Relaxed structures from a DFT study of the aqueous cleavage of the B-O bond of [B(OH)2F-OSiH3]⁻ (a cluster model of borosilicate glass) by acid hydrolysis with H3O⁺; 3 further explicit waters

They can include metastable forms and fragments. Learned potentials proposed many of the starting structures.

The reactants' complex (1 B, 1 F, 14 H, 7 O and 1 Si atoms, singlet), relaxed in B3LYP-D4 in a continuum of water:
24
pbc="F F F"
O -1.162 0.052 -0.98
B 0.045 -0.871 -0.743
O -0.39 -2.054 -0.049
F 0.521 -1.151 -2.051
O 1.043 -0.161 0.03
Si 1.965 -0.72 1.279
O -1.792 -1.66 2.281
O -2.302 0.782 1.225
O -0.614 2.144 -2.401
O 1.814 2.187 -1.215
H -0.969 0.865 -1.566
H -0.933 -2.629 -0.607
H 1.147 -0.982 2.488
H 2.95 0.346 1.579
H 2.685 -1.964 0.908
H -1.802 1.478 1.679
H 1.612 1.335 -0.76
H -1.158 -1.664 3.014
H -1.601 0.38 -0.118
H -2.149 -0.044 1.756
H 0.324 2.267 -2.1
H -1.253 -1.874 1.479
H 2.579 1.996 -1.779
H -0.561 1.944 -3.349

The products' complex (1 B, 1 F, 14 H, 7 O and 1 Si atoms, singlet), relaxed in B3LYP-D4 in a continuum of water:
24
pbc="F F F"
O 0.244 0.709 -1.503
B -0.985 1.46 -1.334
O -0.81 2.825 -1.708
F -2.025 0.784 -2.026
O 0.559 -1.514 -0.171
Si 1.203 -2.873 -0.875
O 1.453 -0.299 2.169
O -1.465 1.413 0.148
O 0.355 2.155 1.827
O -1.898 -1.031 0.968
H 1.024 1.258 -1.342
H -1.597 3.357 -1.524
H 2.57 -2.602 -1.385
H 1.254 -3.906 0.184
H 0.352 -3.338 -1.998
H 0.45 -0.673 -0.722
H -1.065 -1.407 0.599
H 2.422 -0.333 2.186
H -1.704 0.477 0.459
H -0.757 1.758 0.798
H 0.839 1.299 1.973
H 1.194 -0.785 1.352
H -2.616 -1.488 0.504
H 1.003 2.753 1.422

An intermediate (1 B, 1 F, 14 H, 7 O and 1 Si atoms, singlet), relaxed in B3LYP-D4 in a continuum of water:
24
pbc="F F F"
O -0.823 0.75 2.425
B -0.796 -0.601 2.397
O 0.102 -1.421 1.806
F -1.81 -1.225 3.06
O -0.957 -0.289 -1.66
Si -2.247 -1.162 -1.107
O 1.61 -1.094 -2.071
O -0.721 2.282 -1.094
O 1.066 1.973 0.948
O 2.212 -0.406 0.455
H -0.102 1.212 1.923
H 0.87 -1 1.341
H -3.406 -1.047 -2.03
H -2.669 -0.693 0.235
H -1.816 -2.577 -1.042
H 1.631 -2.05 -2.231
H 0.65 -0.867 -1.985
H -0.899 0.696 -1.475
H -0.342 2.785 -1.83
H -0.026 2.28 -0.39
H 1.647 1.195 0.749
H 1.635 2.657 1.332
H 3.094 -0.694 0.734
H 2.097 -0.703 -0.489
